Relaxed surfaces of RbCoNi2O6 (C2/m)

Miller indices refer to the conventional cell with roughly a = 4.8 Å, b = 8.4 Å, c = 6.9 Å, beta = 103.5°. A slab's termination, or an adsorbate's site, needn't be the most stable one. Unless it was free, the lattice is the bulk crystal's, which may come from another functional.

A (001) slab (4 Co, 8 Ni, 24 O and 4 Rb atoms), relaxed in r2SCAN+U:
40
Lattice="4.8247 0 0 0 8.3587 0 0 0 29.2916" pbc="T T F"
Rb 0.84 4.179 8.245
O 1.649 0 10.323
O 4.027 1.426 10.326
O 1.61 2.775 10.345
O 4.043 4.179 10.349
O 1.61 5.584 10.345
O 4.027 6.933 10.326
Co 0.017 0 11.27
Ni 2.43 1.388 11.284
Ni 0.01 2.779 11.314
Co 2.422 4.179 11.326
Ni 0.01 5.58 11.314
Ni 2.43 6.97 11.284
O 3.21 0 12.238
O 0.826 1.404 12.252
O 3.24 2.756 12.273
O 0.797 4.179 12.285
O 3.24 5.603 12.273
O 0.826 6.955 12.252
Rb 1.584 0 14.635
Rb 3.96 4.179 14.657
O 4.747 0 17.007
O 2.304 1.424 17.019
O 4.718 2.776 17.04
O 4.718 5.583 17.04
O 2.304 6.935 17.019
O 2.334 4.179 17.054
Co 3.122 0 17.965
Ni 0.71 1.4 17.978
Ni 3.114 2.791 18.008
Co 0.702 4.179 18.021
Ni 3.114 5.568 18.008
Ni 0.71 6.958 17.978
O 1.501 0 18.942
O 3.933 1.405 18.946
O 3.933 6.954 18.946
O 1.517 2.754 18.966
O 3.894 4.179 18.968
O 1.517 5.605 18.966
Rb 4.704 0 21.046

A (001) slab (2 Co, 4 Ni, 12 O and 2 Rb atoms), relaxed in r2SCAN+U with the first 7 atoms held:
20
Lattice="4.8256 0 0 -2.4137 4.1786 0 0 0 26.9075" pbc="T T F"
Rb 0.783 1.356 12.262
O 2.383 1.301 14.646
O -0.066 2.714 14.646
O 2.38 4.123 14.647
Ni 3.977 1.32 15.61
Co 1.565 2.712 15.61
Ni -0.846 4.104 15.61
O 0.807 1.399 8.075
O 3.22 2.766 8.072
O 0.784 4.171 8.072
Ni 2.409 1.386 9.007
Ni -0.005 2.779 9.007
Co 2.407 4.17 8.987
O 4.007 1.397 9.975
O 1.599 2.771 9.976
O -0.795 4.168 9.975
O 0.757 1.312 16.592
O 3.194 2.703 16.593
O 0.743 4.118 16.593
Rb 2.355 4.08 18.68

A (001) slab (8 Co, 16 Ni, 48 O and 8 Rb atoms), relaxed in r2SCAN+U:
80
Lattice="8.3572 0 0 -0.0021 9.6512 0 0 0 29.2916" pbc="T T F"
Rb 6.964 2.324 8.189
Rb 2.823 6.519 8.229
O 1.406 0.815 10.329
O 4.181 0.783 10.326
O 6.945 0.818 10.348
O 2.765 3.231 10.329
O 5.599 3.218 10.343
O 8.345 3.187 10.34
O 1.411 5.637 10.336
O 4.18 5.603 10.336
O 6.944 5.627 10.325
O 0.007 8.017 10.326
O 2.766 8.054 10.341
O 5.579 8.05 10.329
Ni 2.786 0.005 11.285
Ni 1.394 2.409 11.29
Co 4.174 2.407 11.29
Ni 6.964 2.407 11.334
Ni 2.785 4.816 11.306
Ni 5.576 4.825 11.295
Co 8.35 4.824 11.295
Ni 1.387 7.239 11.305
Co 4.181 7.238 11.307
Ni 6.964 7.234 11.277
Co 0.002 9.643 11.292
Ni 5.563 9.645 11.293
O 2.765 1.596 12.247
O 0.005 1.622 12.272
O 5.579 1.588 12.272
O 1.411 4.005 12.261
O 4.174 4.037 12.261
O 6.945 4.02 12.272
O 2.768 6.421 12.272
O 5.595 6.416 12.253
O 8.35 6.454 12.253
O 1.409 8.834 12.257
O 6.945 8.825 12.25
O 4.176 8.873 12.257
Rb 1.375 0.776 14.642
Rb 5.515 3.203 14.65
Rb 1.342 5.608 14.649
Rb 5.546 8.022 14.643
O 1.311 2.391 17.019
O 4.124 2.383 17.044
O 6.884 2.357 17.02
O 2.712 4.758 17.035
O 5.479 4.796 17.034
O 8.3 4.806 17.042
O 1.293 7.214 17.038
O 4.119 7.209 17.02
O 6.895 7.176 17.039
O 2.714 9.593 17.031
O 5.477 9.626 17.031
O 8.3 9.61 17.019
Co 2.716 1.572 18.002
Ni 5.496 1.57 18.002
Ni 8.283 1.572 17.957
Ni 1.325 3.985 17.999
Ni 4.104 3.974 18.007
Co 6.886 3.987 17.999
Co 2.707 6.392 17.985
Ni 5.501 6.391 17.986
Ni 8.281 6.396 18.015
Ni 1.312 8.805 17.996
Ni 4.103 8.814 17.986
Co 6.895 8.806 17.997
O 1.291 0.761 18.949
O 8.302 3.161 18.944
O 4.125 0.748 18.962
O 6.902 0.792 18.951
O 2.709 3.196 18.965
O 5.484 3.163 18.963
O 1.309 5.58 18.962
O 4.122 5.576 18.95
O 6.881 5.613 18.966
O 2.707 8.027 18.956
O 5.477 7.993 18.955
O 8.301 8.003 18.967
Rb 8.283 1.655 21.103
Rb 4.064 7.111 21.062
